Relaxed point defects in PrInO3 (P63cm)

Each is one defect in a periodic cell, named by the atoms that it adds and removes. Nearby atoms may have rearranged, and its site needn't be the most stable one. Unless it was free, the lattice is the bulk crystal's, which may come from another functional.

O in place of one In atom (In17O55Pr18, charge -1), loosely relaxed in r2SCAN:
90
Lattice="9.8076 5.6624 0 0 11.3249 0 0 0 12.4801" pbc="T T T"
Pr 6.515 3.779 0.415
Pr 6.507 7.561 0.428
Pr 9.79 9.444 0.4
Pr 3.216 9.535 0.414
Pr 9.793 13.231 0.432
Pr 3.23 1.883 0.57
O 2.023 11.331 1.051
O 2.181 4.015 1.228
O 8.761 7.45 1.233
O 5.586 13.054 1.24
O 8.771 15.226 1.229
O 5.261 5.672 1.265
O 2.278 7.491 1.33
O 5.475 9.605 1.303
O 8.541 11.33 1.257
O 3.421 2.216 3.008
O 6.516 3.791 3.063
O 6.505 7.568 3.075
O 9.787 9.447 3.08
O 9.764 13.21 3.08
In 2.167 3.816 3.332
In 5.436 5.666 3.346
In 8.696 7.554 3.334
O 3.256 9.499 3.319
In 8.711 11.318 3.346
In 5.437 13.235 3.337
In 8.669 15.11 3.332
In 2.09 7.55 3.394
In 5.502 9.473 3.376
O 3.251 5.712 3.677
O 9.436 5.662 3.741
O 2.836 10.915 3.749
O 6.552 11.343 3.687
O 2.479 10.997 5.132
O 2.089 3.652 5.431
O 5.609 5.651 5.423
O 8.622 7.749 5.439
O 5.39 9.279 5.442
O 8.891 11.318 5.43
O 5.398 13.341 5.438
O 8.616 14.877 5.438
O 2.092 7.66 5.456
Pr 9.781 16.959 6.064
Pr 3.268 5.638 6.191
Pr 6.545 11.321 6.203
Pr 3.299 1.91 6.602
Pr 0.006 3.759 6.658
Pr 6.573 7.533 6.659
Pr 3.313 9.344 6.729
Pr 9.8 13.208 6.674
Pr 6.553 15.088 6.658
O 1.052 1.677 7.434
O 4.264 3.864 7.49
O 7.84 5.644 7.475
O 1.268 5.658 7.505
O 4.299 7.36 7.518
O 1.044 9.611 7.465
O 7.542 9.578 7.505
O 4.479 11.315 7.471
O 7.535 13.057 7.509
O 3.272 1.888 9.248
O 0.007 3.759 9.271
O 6.53 3.782 9.286
O 6.553 7.539 9.278
O 3.283 9.425 9.304
O 9.806 13.226 9.264
In 1.104 1.873 9.555
In 4.35 3.759 9.595
In 1.087 5.665 9.575
In 7.642 5.658 9.577
In 4.378 7.536 9.603
In 1.087 9.448 9.561
In 7.631 9.433 9.577
In 4.354 11.338 9.569
In 7.629 13.22 9.58
O 0.007 0.004 9.896
O 3.27 5.655 9.887
O 6.54 11.33 9.859
O 1.157 2.083 11.62
O 0.906 5.708 11.632
O 7.41 5.68 11.636
O 1.144 9.256 11.619
O 7.671 9.301 11.638
O 4.228 11.361 11.628
O 7.711 13.354 11.638
O 4.413 3.654 11.662
O 4.434 7.707 11.652
Pr 3.251 5.686 12.436
Pr 6.519 11.34 12.416
Pr 0.026 0.022 12.469

O in place of one In atom (In17O55Pr18, charge -3), loosely relaxed in r2SCAN:
90
Lattice="9.8076 5.6624 0 0 11.3249 0 0 0 12.4801" pbc="T T T"
Pr 0.032 3.782 0.414
Pr 0.034 7.547 0.416
Pr 6.563 7.581 0.444
Pr 6.566 15.072 0.447
Pr 3.264 9.479 0.543
Pr 3.264 13.172 0.543
O 2.037 11.325 1.038
O 2.239 3.978 1.212
O 2.24 7.346 1.212
O 5.6 9.648 1.202
O 8.567 11.327 1.244
O 5.597 13.005 1.202
O 5.391 5.663 1.315
O 8.854 7.425 1.255
O 8.857 15.228 1.258
O 3.455 2.189 2.975
O 6.556 7.713 3.024
O 3.461 9.129 2.97
O 6.56 14.935 3.026
O 0.036 3.802 3.06
O 0.038 7.522 3.062
In 2.254 3.826 3.326
In 2.255 7.5 3.326
In 5.446 9.475 3.327
In 8.746 11.325 3.336
In 5.445 13.177 3.327
In 5.875 5.661 3.393
In 8.712 7.612 3.361
In 8.723 15.044 3.366
O 3.359 5.661 3.664
O 6.573 11.325 3.675
O 8.234 5.664 3.843
O 1.284 11.274 4.246
O 2.096 3.668 5.426
O 2.098 7.655 5.427
O 5.391 9.316 5.443
O 2.282 11.324 5.353
O 8.893 11.324 5.421
O 5.389 13.331 5.443
O 5.63 5.661 5.458
O 8.668 7.838 5.463
O 8.662 14.812 5.467
Pr 3.31 5.662 6.142
Pr 9.742 5.664 6.105
Pr 6.543 11.324 6.19
Pr 3.256 1.907 6.59
Pr 3.256 9.415 6.591
Pr 0.033 3.794 6.683
Pr 0.033 7.533 6.681
Pr 6.558 7.573 6.655
Pr 6.559 15.075 6.656
O 1.011 1.739 7.489
O 4.284 3.892 7.489
O 1.329 5.663 7.52
O 7.755 5.662 7.504
O 4.286 7.426 7.491
O 1.011 9.588 7.488
O 7.556 9.602 7.509
O 4.469 11.325 7.453
O 7.556 13.044 7.51
O 0.019 3.789 9.285
O 0.019 7.539 9.284
O 6.554 7.563 9.279
O 3.282 9.435 9.259
O 3.281 13.215 9.261
O 6.554 15.089 9.279
In 1.11 1.889 9.566
In 4.376 3.755 9.584
In 1.133 5.664 9.581
In 7.632 5.663 9.587
In 4.377 7.57 9.584
In 1.11 9.439 9.565
In 7.65 9.439 9.572
In 4.344 11.325 9.559
In 7.65 13.213 9.572
O 6.545 11.326 9.836
O 3.319 5.662 9.896
O 0.011 11.327 9.88
O 1.179 2.08 11.617
O 0.962 5.665 11.628
O 7.439 5.663 11.639
O 1.18 9.248 11.616
O 7.749 9.284 11.621
O 4.239 11.326 11.616
O 7.75 13.37 11.621
O 4.486 3.629 11.652
O 4.485 7.696 11.652
Pr 0.07 11.326 12.434
Pr 6.548 11.327 12.368
Pr 3.331 5.662 12.451

O in place of one In atom (In17O55Pr18, charge +2, atomic moments summing to 2.5 μB), loosely relaxed in r2SCAN:
90
Lattice="9.8076 5.6624 0 0 11.3249 0 0 0 12.4801" pbc="T T T"
Pr 3.274 9.437 0.288
Pr 3.295 1.919 0.367
Pr 6.541 3.778 0.428
Pr 9.788 9.43 0.386
Pr 9.795 13.224 0.422
Pr 6.536 7.552 0.456
O 8.791 7.432 1.236
O 2.012 11.331 1.188
O 8.551 11.315 1.249
O 5.55 13.062 1.24
O 8.792 15.229 1.235
O 2.265 3.922 1.281
O 5.28 5.668 1.28
O 2.313 7.51 1.34
O 5.445 9.586 1.317
O 3.365 2.225 2.904
O 6.543 3.792 3.063
O 6.548 7.556 3.07
O 9.778 9.447 3.053
O 9.762 13.201 3.051
O 3.177 9.675 3.24
In 8.73 7.532 3.344
In 8.715 11.326 3.348
In 5.505 13.26 3.319
In 8.704 15.122 3.341
In 2.079 3.853 3.389
In 5.443 5.662 3.352
In 2.06 7.47 3.381
In 5.608 9.462 3.365
O 3.226 5.673 3.668
O 2.61 10.884 3.658
O 6.565 11.361 3.668
O 9.538 5.66 3.756
O 2.535 11.022 4.99
O 2.086 3.615 5.444
O 5.592 5.658 5.411
O 2.104 7.71 5.412
O 8.622 7.752 5.441
O 5.342 9.293 5.394
O 8.892 11.319 5.43
O 5.321 13.339 5.389
O 8.616 14.885 5.438
Pr 9.724 5.649 6.137
Pr 3.262 5.646 6.195
Pr 6.535 11.33 6.205
Pr 6.558 7.544 6.641
Pr 6.542 15.089 6.634
Pr 3.301 1.965 6.713
Pr 9.794 9.432 6.691
Pr 9.791 13.209 6.682
Pr 3.318 9.322 6.768
O 1.049 1.679 7.45
O 4.268 3.9 7.503
O 7.798 5.649 7.457
O 1.271 5.665 7.52
O 4.289 7.365 7.516
O 1.059 9.62 7.456
O 7.516 9.588 7.512
O 4.444 11.315 7.452
O 7.52 13.061 7.51
O 3.286 1.905 9.309
O 0.006 3.756 9.321
O 6.536 3.789 9.299
O 6.549 7.534 9.292
O 0.003 7.567 9.3
O 3.291 9.412 9.362
In 1.091 1.866 9.557
In 4.374 3.79 9.598
In 1.099 5.665 9.595
In 7.62 5.66 9.565
In 4.394 7.52 9.6
In 7.621 9.431 9.587
In 1.08 9.451 9.558
In 4.358 11.332 9.559
In 7.624 13.219 9.586
O 3.289 5.665 9.916
O 9.783 5.66 9.875
O 6.515 11.328 9.889
O 1.182 2.005 11.64
O 1.158 9.315 11.64
O 4.183 11.346 11.64
O 4.433 3.664 11.673
O 0.959 5.676 11.675
O 7.44 5.679 11.654
O 4.451 7.686 11.672
O 7.689 9.299 11.663
O 7.712 13.343 11.655
Pr 3.291 5.685 12.448
Pr 9.731 5.669 12.41
Pr 6.543 11.335 12.43

O in place of one In atom (In17O55Pr18, charge -2, atomic moments summing to 0.9 μB), loosely relaxed in r2SCAN:
90
Lattice="9.8076 5.6624 0 0 11.3249 0 0 0 12.4801" pbc="T T T"
Pr 6.532 3.782 0.413
Pr 6.527 7.568 0.408
Pr 9.801 9.449 0.397
Pr 9.804 13.225 0.402
Pr 3.244 9.482 0.529
Pr 3.25 13.19 0.556
O 2.03 11.332 1.076
O 2.197 3.985 1.221
O 5.278 5.673 1.247
O 2.204 7.359 1.226
O 8.782 7.457 1.22
O 5.597 9.625 1.233
O 8.555 11.337 1.247
O 5.611 13.051 1.234
O 8.79 15.224 1.224
O 3.459 2.211 2.987
O 3.454 9.127 2.976
O 6.536 3.789 3.06
O 6.519 7.566 3.056
O 9.804 9.461 3.078
O 9.805 13.218 3.079
In 2.192 3.797 3.329
In 5.464 5.671 3.333
In 2.187 7.527 3.336
In 8.671 7.6 3.325
In 5.469 9.444 3.332
In 8.724 11.339 3.332
In 5.466 13.242 3.337
In 8.699 15.104 3.328
O 3.293 5.66 3.656
O 6.554 11.339 3.674
O 9.293 5.698 3.753
O 2.017 10.243 4.752
O 2.371 11.463 5.293
O 2.102 3.66 5.434
O 5.627 5.67 5.417
O 2.102 7.602 5.437
O 8.608 7.794 5.438
O 5.388 9.317 5.433
O 8.889 11.334 5.416
O 5.388 13.361 5.444
O 8.612 14.886 5.436
Pr 9.732 5.673 6.074
Pr 3.281 5.662 6.169
Pr 6.547 11.339 6.185
Pr 0.009 3.783 6.649
Pr 0.021 7.563 6.641
Pr 6.554 7.568 6.648
Pr 6.563 15.101 6.65
Pr 3.302 1.957 6.674
Pr 3.305 9.395 6.657
O 1.03 1.719 7.457
O 4.287 3.912 7.508
O 1.278 5.664 7.494
O 7.816 5.677 7.477
O 4.281 7.414 7.503
O 1.034 9.628 7.458
O 7.544 9.601 7.495
O 4.504 11.336 7.485
O 7.551 13.069 7.494
O 0.013 7.57 9.25
O 3.277 1.905 9.26
O 0.007 3.772 9.255
O 6.549 3.792 9.272
O 6.546 7.556 9.269
O 3.277 9.443 9.277
In 1.1 1.887 9.561
In 4.371 3.775 9.601
In 1.094 5.671 9.556
In 7.645 5.674 9.573
In 4.367 7.567 9.593
In 7.637 9.447 9.562
In 1.099 9.458 9.559
In 4.35 11.335 9.581
In 7.643 13.224 9.56
O 6.546 11.339 9.844
O 0.007 0.013 9.886
O 3.281 5.669 9.871
O 1.17 2.081 11.62
O 0.901 5.676 11.602
O 7.427 5.676 11.627
O 4.441 7.704 11.647
O 1.166 9.267 11.618
O 7.708 9.297 11.612
O 4.232 11.339 11.639
O 7.714 13.378 11.611
O 4.444 3.635 11.653
Pr 3.254 5.67 12.415
Pr 6.54 11.339 12.387
Pr 0.052 11.341 12.461

Pr in place of one O atom (In18O53Pr19, charge +1), loosely relaxed in r2SCAN:
90
Lattice="9.8076 5.6624 0 0 11.3249 0 0 0 12.4801" pbc="T T T"
Pr 6.494 3.75 0.449
Pr 0.004 7.498 0.449
Pr 3.264 1.887 0.452
Pr 0.006 3.77 0.451
Pr 6.5 7.523 0.46
Pr 3.269 9.389 0.462
O 2.271 3.928 1.138
O 5.247 5.61 1.17
O 2.237 7.347 1.171
O 5.544 9.598 1.153
O 8.512 11.313 1.202
O 5.544 13.024 1.203
O 8.873 7.264 1.646
O 1.86 11.31 1.644
O 8.9 15.409 1.685
O 3.264 2.106 2.964
O 6.331 3.766 3.013
O 0.196 3.881 2.964
O 0.099 7.365 3.016
O 6.237 7.462 2.963
O 3.353 9.128 2.962
Pr 0.064 0.099 3.211
In 2.219 3.839 3.318
In 5.371 5.625 3.312
In 2.19 7.463 3.313
In 5.491 9.498 3.318
In 8.759 11.224 3.348
In 5.344 13.197 3.349
In 8.265 14.313 3.448
In 8.13 8.446 3.459
In 3.259 11.258 3.464
O 3.262 5.647 3.659
O 7.238 12.533 3.93
O 8.852 7.218 5.006
O 1.82 11.266 4.996
O 8.793 15.231 5.218
O 2.114 3.653 5.447
O 5.577 5.645 5.423
O 2.106 7.65 5.424
O 5.375 9.302 5.48
O 8.989 11.256 5.497
O 5.259 13.413 5.498
Pr 6.569 11.374 6.134
Pr 3.266 5.652 6.184
Pr 6.487 3.781 6.634
Pr 0.035 7.504 6.633
Pr 6.486 7.536 6.629
Pr 3.29 9.381 6.633
Pr 9.797 16.959 6.645
Pr 3.272 1.95 6.69
Pr 0.056 3.801 6.685
O 4.275 3.908 7.525
O 1.25 5.652 7.524
O 7.684 5.664 7.538
O 4.294 7.43 7.492
O 1.07 9.48 7.537
O 7.58 9.516 7.456
O 4.455 11.321 7.456
O 7.573 13.11 7.457
O 1.036 1.786 7.552
O 3.259 1.897 9.321
O 0.017 3.764 9.32
O 6.528 3.77 9.304
O 0.005 7.534 9.303
O 6.518 7.531 9.308
O 3.269 9.408 9.307
In 1.106 1.908 9.633
In 4.365 3.76 9.606
In 1.076 5.655 9.604
In 7.565 5.651 9.624
In 4.363 7.551 9.598
In 1.117 9.373 9.624
In 7.635 9.405 9.566
In 4.333 11.312 9.567
In 7.638 13.224 9.569
O 6.538 11.318 9.846
O 9.797 16.961 9.772
O 3.27 5.66 9.879
O 7.747 9.202 11.639
O 4.1 11.307 11.639
O 7.752 13.423 11.644
O 1.118 1.931 11.707
O 4.464 3.575 11.662
O 7.532 5.637 11.702
O 0.867 5.652 11.661
O 4.454 7.709 11.671
O 1.12 9.339 11.701
Pr 9.796 16.963 12.348
Pr 3.259 5.642 12.391
Pr 6.532 11.308 12.373

Pr in place of one O atom (In18O53Pr19, charge +3), loosely relaxed in r2SCAN:
90
Lattice="9.8076 5.6624 0 0 11.3249 0 0 0 12.4801" pbc="T T T"
Pr 6.539 15.099 0.335
Pr 0.043 7.583 0.428
Pr 6.49 7.569 0.437
Pr 3.271 9.438 0.428
Pr 3.278 13.159 0.428
O 5.264 5.604 1.216
O 5.586 13.077 1.209
O 8.762 15.28 1.208
O 2.291 7.408 1.26
O 5.511 9.604 1.251
O 2.013 11.299 1.253
O 1.832 3.872 1.617
O 8.979 7.79 1.62
O 8.799 10.968 1.619
O 6.341 7.558 3.004
O 0.087 7.726 3
O 3.374 13.062 3.004
O 3.27 9.435 3.067
O 6.532 15.092 3.074
In 3.06 3.789 3.314
In 5.484 5.64 3.346
In 8.275 6.753 3.313
Pr 9.796 9.419 3.326
In 8.271 12.088 3.316
In 5.468 13.238 3.342
In 8.684 15.109 3.341
In 2.209 7.6 3.352
In 5.386 9.44 3.353
In 2.221 11.274 3.353
O 3.388 5.825 3.71
O 0.116 11.145 3.71
O 6.345 11.33 3.709
O 1.821 3.651 5.008
O 8.793 7.909 5.006
O 8.999 11.069 5.008
O 2.089 7.694 5.435
O 5.365 9.284 5.444
O 2.364 11.327 5.444
O 5.65 5.662 5.463
O 5.339 13.384 5.458
O 8.622 14.915 5.457
Pr 3.29 5.708 6.216
Pr 0.037 11.285 6.207
Pr 6.49 11.313 6.213
Pr 0.001 3.774 6.744
Pr 6.511 7.549 6.652
Pr 0.017 7.574 6.657
Pr 3.272 9.436 6.655
Pr 3.284 13.183 6.659
Pr 6.541 15.098 6.688
O 0.976 1.788 7.469
O 4.214 3.92 7.489
O 1.231 5.611 7.468
O 7.832 5.713 7.488
O 4.295 7.402 7.485
O 0.997 9.566 7.484
O 7.603 9.582 7.468
O 4.522 11.34 7.486
O 7.576 13.009 7.489
O 0.026 7.559 9.269
O 6.521 7.566 9.264
O 3.271 9.437 9.315
O 3.267 13.187 9.27
O 6.541 15.099 9.354
O 0.002 3.776 9.536
In 1.118 1.839 9.555
In 4.335 3.77 9.58
In 1.12 5.709 9.555
In 7.64 5.687 9.58
In 4.366 7.558 9.585
In 1.097 9.431 9.585
In 7.575 9.437 9.555
In 4.352 11.323 9.584
In 7.647 13.191 9.581
O 3.271 5.689 9.884
O 0.026 11.312 9.889
O 6.518 11.311 9.885
O 1.24 1.96 11.635
O 0.956 5.754 11.635
O 7.616 9.267 11.635
O 4.33 3.627 11.666
O 7.514 5.762 11.666
O 4.452 7.659 11.673
O 1.143 9.303 11.674
O 4.22 11.347 11.671
O 7.774 13.259 11.666
Pr 0.001 3.776 12.365
Pr 3.28 5.7 12.431
Pr 0.03 11.299 12.438
Pr 6.503 11.311 12.431

Pr in place of one O atom (In18O53Pr19, charge +5), loosely relaxed in r2SCAN:
90
Lattice="9.8076 5.6624 0 0 11.3249 0 0 0 12.4801" pbc="T T T"
Pr 6.54 15.099 0.303
Pr 0.039 7.588 0.4
Pr 6.487 7.56 0.402
Pr 3.271 9.437 0.445
Pr 3.287 13.159 0.401
O 5.251 5.583 1.253
O 2.276 7.402 1.294
O 5.531 9.592 1.295
O 2.006 11.315 1.294
O 5.62 13.076 1.253
O 8.751 15.311 1.253
O 1.823 3.889 1.61
O 8.999 7.795 1.605
O 8.796 10.953 1.606
O 6.412 7.49 2.986
O 0.013 7.687 2.981
O 3.386 13.127 2.983
O 6.539 15.098 3.048
O 3.27 9.434 3.082
Pr 0.002 3.773 3.329
In 2.981 3.777 3.324
In 5.468 5.632 3.342
In 8.325 6.853 3.321
In 8.316 12.008 3.322
In 5.467 13.241 3.342
In 8.685 15.096 3.341
In 2.198 7.584 3.352
In 5.41 9.434 3.352
In 2.204 11.288 3.352
O 3.385 5.743 3.717
O 0.016 11.18 3.716
O 6.41 11.381 3.718
O 1.811 3.628 5.029
O 8.782 7.943 5.024
O 9.035 11.07 5.024
O 5.688 5.667 5.413
O 2.084 7.674 5.402
O 5.388 9.29 5.402
O 2.337 11.342 5.402
O 5.323 13.415 5.413
O 8.606 14.887 5.413
Pr 3.293 5.702 6.237
Pr 0.025 11.282 6.236
Pr 6.492 11.322 6.237
Pr 3.271 9.435 6.631
Pr 0.018 7.556 6.665
Pr 6.523 7.557 6.663
Pr 3.269 13.193 6.665
Pr 6.54 15.099 6.703
Pr 0.002 3.773 6.771
O 0.977 1.776 7.47
O 4.228 3.916 7.484
O 1.242 5.617 7.47
O 7.819 5.705 7.484
O 4.299 7.412 7.468
O 1.004 9.556 7.468
O 7.592 9.588 7.468
O 4.508 11.338 7.467
O 7.573 13.024 7.483
O 0.022 7.564 9.276
O 6.518 7.561 9.274
O 3.271 9.438 9.302
O 3.273 13.187 9.276
O 6.54 3.775 9.369
O 0.001 3.775 9.537
In 1.122 1.833 9.557
In 4.336 3.771 9.584
In 1.124 5.715 9.556
In 7.639 5.685 9.584
In 4.361 7.563 9.583
In 1.103 9.43 9.584
In 7.568 9.438 9.556
In 4.349 11.318 9.583
In 7.645 13.193 9.584
O 3.278 5.689 9.879
O 0.022 11.307 9.881
O 6.514 11.317 9.879
O 1.246 1.95 11.638
O 0.961 5.763 11.638
O 7.607 9.27 11.637
O 4.332 3.633 11.678
O 7.52 5.756 11.677
O 4.439 7.662 11.685
O 1.15 9.311 11.686
O 4.223 11.336 11.685
O 7.766 13.258 11.678
Pr 0.002 3.774 12.347
Pr 3.27 5.699 12.428
Pr 0.034 11.307 12.429
Pr 6.509 11.303 12.427

Pr in place of one O atom (In18O53Pr19, charge -1), loosely relaxed in r2SCAN:
90
Lattice="9.8076 5.6624 0 0 11.3249 0 0 0 12.4801" pbc="T T T"
Pr 3.411 13.21 0.413
Pr 6.631 15.078 0.399
Pr 0.062 3.782 0.507
Pr 0.058 7.534 0.476
Pr 6.599 7.472 0.476
Pr 3.381 9.398 0.473
O 2.321 3.878 1.248
O 5.275 5.522 1.221
O 5.646 9.58 1.215
O 5.695 13.053 1.189
O 2.301 7.373 1.275
O 8.586 11.347 1.26
O 8.894 15.235 1.281
O 2.123 11.26 1.41
O 9.028 7.337 1.459
In 0.972 1.125 2.79
O 6.454 7.22 2.936
O 3.721 2.152 3.001
O 3.629 9.151 3.016
O 6.681 3.861 3.088
O 0.124 4.002 3.127
O 0.083 7.547 3.135
In 5.371 5.537 3.34
In 5.897 9.287 3.342
In 5.752 13.396 3.334
In 2.233 3.681 3.399
In 2.278 7.524 3.372
In 8.729 11.363 3.375
In 8.8 15.072 3.386
In 8.383 8.021 3.565
O 3.241 5.595 3.708
O 6.57 11.528 3.702
O 9.362 5.673 3.845
Pr 3.598 11.265 3.914
O 5.607 5.628 5.443
O 2.143 7.72 5.479
O 5.012 9.752 5.464
O 8.875 11.323 5.497
O 5.203 13.172 5.521
O 8.62 14.852 5.481
O 2.148 3.599 5.554
O 8.663 7.703 5.617
O 2.417 11.308 5.753
Pr 3.288 5.648 6.214
Pr 6.634 11.329 6.218
Pr 9.799 16.978 6.214
Pr 0.005 3.776 6.745
Pr 0.002 7.531 6.701
Pr 6.56 7.501 6.731
Pr 6.543 15.072 6.679
Pr 3.2 1.996 6.894
Pr 3.189 9.312 6.909
O 7.763 5.641 7.506
O 4.338 7.345 7.546
O 7.502 9.55 7.538
O 7.539 13.065 7.538
O 0.946 1.734 7.589
O 4.336 3.973 7.55
O 1.303 5.664 7.55
O 0.93 9.56 7.57
O 0.015 3.781 9.328
O 0.025 7.509 9.322
O 6.582 7.502 9.325
O 6.589 15.098 9.334
O 3.201 2.059 9.368
O 3.208 9.227 9.388
In 4.438 11.304 9.483
In 4.411 3.804 9.632
In 7.668 5.636 9.603
In 1.118 5.65 9.628
In 1.085 9.372 9.65
In 7.676 9.391 9.643
In 7.68 13.195 9.616
In 1.084 1.905 9.67
In 4.412 7.489 9.66
O 3.3 5.652 9.946
O 0.02 11.293 9.91
O 6.75 11.289 9.961
O 4.244 11.301 11.604
O 1.208 1.982 11.734
O 4.521 3.61 11.676
O 0.942 5.633 11.683
O 7.562 5.662 11.68
O 4.549 7.636 11.731
O 7.818 9.162 11.71
O 1.227 9.281 11.711
O 7.828 13.392 11.657
Pr 0.074 11.261 12.385
Pr 6.62 11.292 12.405
Pr 3.299 5.619 12.47

Pr in place of one O atom (In18O53Pr19, charge +2, atomic moments summing to 0.7 μB), loosely relaxed in r2SCAN:
90
Lattice="9.8076 5.6624 0 0 11.3249 0 0 0 12.4801" pbc="T T T"
Pr 3.267 1.885 0.431
Pr 0.002 3.769 0.427
Pr 6.499 3.756 0.445
Pr 0.007 7.504 0.444
Pr 6.501 7.532 0.428
Pr 3.275 9.393 0.431
O 2.26 3.917 1.184
O 5.26 5.634 1.192
O 2.249 7.366 1.19
O 5.548 9.602 1.153
O 8.518 11.303 1.22
O 5.535 13.027 1.217
O 8.871 7.233 1.651
O 1.837 11.296 1.651
O 8.889 15.391 1.676
O 3.276 2.063 2.971
O 6.34 3.79 3.019
O 0.145 3.864 2.972
O 0.115 7.388 3.019
O 6.26 7.512 2.97
O 3.367 9.169 2.966
Pr 0.033 0.038 3.221
In 2.204 3.816 3.327
In 5.373 5.651 3.318
In 2.209 7.473 3.317
In 5.475 9.501 3.307
In 8.805 11.262 3.345
In 5.353 13.246 3.345
In 8.17 8.381 3.426
In 3.192 11.267 3.431
In 8.257 14.301 3.447
O 3.258 5.637 3.652
O 7.224 12.505 3.902
O 8.84 7.213 5.012
O 1.826 11.259 5.005
O 8.804 15.245 5.193
O 2.105 3.643 5.432
O 5.579 5.66 5.415
O 2.116 7.656 5.416
O 5.394 9.325 5.453
O 8.98 11.232 5.475
O 5.247 13.394 5.478
Pr 6.571 11.378 6.149
Pr 3.266 5.651 6.179
Pr 6.481 3.786 6.633
Pr 0.042 7.501 6.633
Pr 6.486 7.538 6.644
Pr 3.293 9.381 6.642
Pr 3.268 1.946 6.702
Pr 0.055 3.797 6.702
Pr 9.794 16.954 6.655
O 7.581 13.124 7.447
O 4.275 3.908 7.522
O 1.25 5.652 7.521
O 7.675 5.661 7.534
O 4.294 7.429 7.488
O 1.073 9.471 7.533
O 7.582 9.518 7.455
O 4.456 11.322 7.454
O 1.035 1.784 7.553
O 3.259 1.899 9.329
O 0.02 3.767 9.329
O 6.522 3.768 9.307
O 0.006 7.529 9.306
O 6.517 7.533 9.315
O 3.271 9.408 9.313
In 1.104 1.905 9.635
In 4.362 3.764 9.611
In 7.562 5.648 9.622
In 1.082 5.656 9.609
In 4.36 7.546 9.597
In 1.117 9.369 9.622
In 7.634 9.411 9.565
In 4.338 11.314 9.565
In 7.64 13.228 9.569
O 6.542 11.325 9.843
O 9.795 16.957 9.767
O 3.27 5.66 9.894
O 7.747 9.214 11.639
O 4.11 11.313 11.639
O 1.117 1.93 11.711
O 4.456 3.585 11.677
O 0.879 5.648 11.675
O 7.529 5.637 11.701
O 4.448 7.7 11.673
O 1.123 9.335 11.701
O 7.752 13.422 11.651
Pr 9.794 16.957 12.345
Pr 3.26 5.643 12.416
Pr 6.536 11.317 12.375

Pr in place of one O atom (In18O53Pr19, charge +4, atomic moments summing to 0.7 μB), loosely relaxed in r2SCAN:
90
Lattice="9.8076 5.6624 0 0 11.3249 0 0 0 12.4801" pbc="T T T"
Pr 6.539 15.099 0.318
Pr 0.039 7.584 0.412
Pr 6.491 7.566 0.426
Pr 3.271 9.438 0.437
Pr 3.282 13.161 0.412
O 5.258 5.591 1.237
O 5.601 13.075 1.231
O 8.757 15.288 1.228
O 2.281 7.405 1.279
O 5.519 9.603 1.272
O 2.014 11.309 1.272
O 1.829 3.88 1.608
O 8.984 7.789 1.612
O 8.796 10.965 1.61
O 6.37 7.538 2.998
O 0.042 7.708 2.995
O 3.376 13.103 2.995
O 3.27 9.434 3.075
O 6.532 15.084 3.06
In 3.012 3.789 3.316
In 5.489 5.639 3.345
In 8.294 6.787 3.316
Pr 9.796 9.416 3.327
In 8.298 12.043 3.319
In 5.462 13.237 3.341
In 8.682 15.116 3.34
In 2.202 7.59 3.352
In 5.398 9.441 3.352
In 2.217 11.283 3.353
O 3.393 5.783 3.708
O 0.085 11.162 3.711
O 6.384 11.359 3.71
O 1.814 3.645 5.016
O 8.79 7.919 5.013
O 9.01 11.066 5.017
O 5.663 5.661 5.441
O 2.086 7.682 5.417
O 5.377 9.292 5.423
O 2.358 11.337 5.425
O 5.331 13.397 5.434
O 8.614 14.9 5.432
Pr 3.292 5.704 6.227
Pr 0.033 11.285 6.217
Pr 6.492 11.318 6.226
Pr 3.273 9.436 6.643
Pr 0.018 7.568 6.664
Pr 6.517 7.552 6.655
Pr 3.279 13.187 6.666
Pr 6.54 15.099 6.696
Pr 0.001 3.771 6.757
O 0.978 1.782 7.47
O 4.221 3.918 7.487
O 1.235 5.614 7.469
O 7.827 5.709 7.485
O 4.297 7.407 7.476
O 1.001 9.562 7.477
O 7.598 9.584 7.469
O 4.517 11.339 7.479
O 7.575 13.017 7.486
O 0.025 7.562 9.274
O 6.519 7.563 9.268
O 3.271 9.437 9.31
O 3.27 13.187 9.275
O 6.54 15.1 9.36
O 0.001 3.775 9.537
In 1.119 1.835 9.557
In 4.335 3.772 9.582
In 1.122 5.712 9.556
In 7.64 5.687 9.582
In 4.365 7.561 9.584
In 1.1 9.432 9.585
In 7.57 9.436 9.556
In 4.351 11.32 9.585
In 7.646 13.192 9.582
O 3.274 5.69 9.881
O 0.024 11.309 9.888
O 6.517 11.314 9.881
O 1.242 1.955 11.637
O 0.959 5.757 11.637
O 7.61 9.268 11.637
O 4.332 3.632 11.671
O 7.516 5.76 11.672
O 4.447 7.659 11.681
O 1.146 9.307 11.68
O 4.221 11.343 11.678
O 7.769 13.259 11.67
Pr 0 3.773 12.356
Pr 3.276 5.7 12.429
Pr 0.031 11.303 12.437
Pr 6.506 11.307 12.427
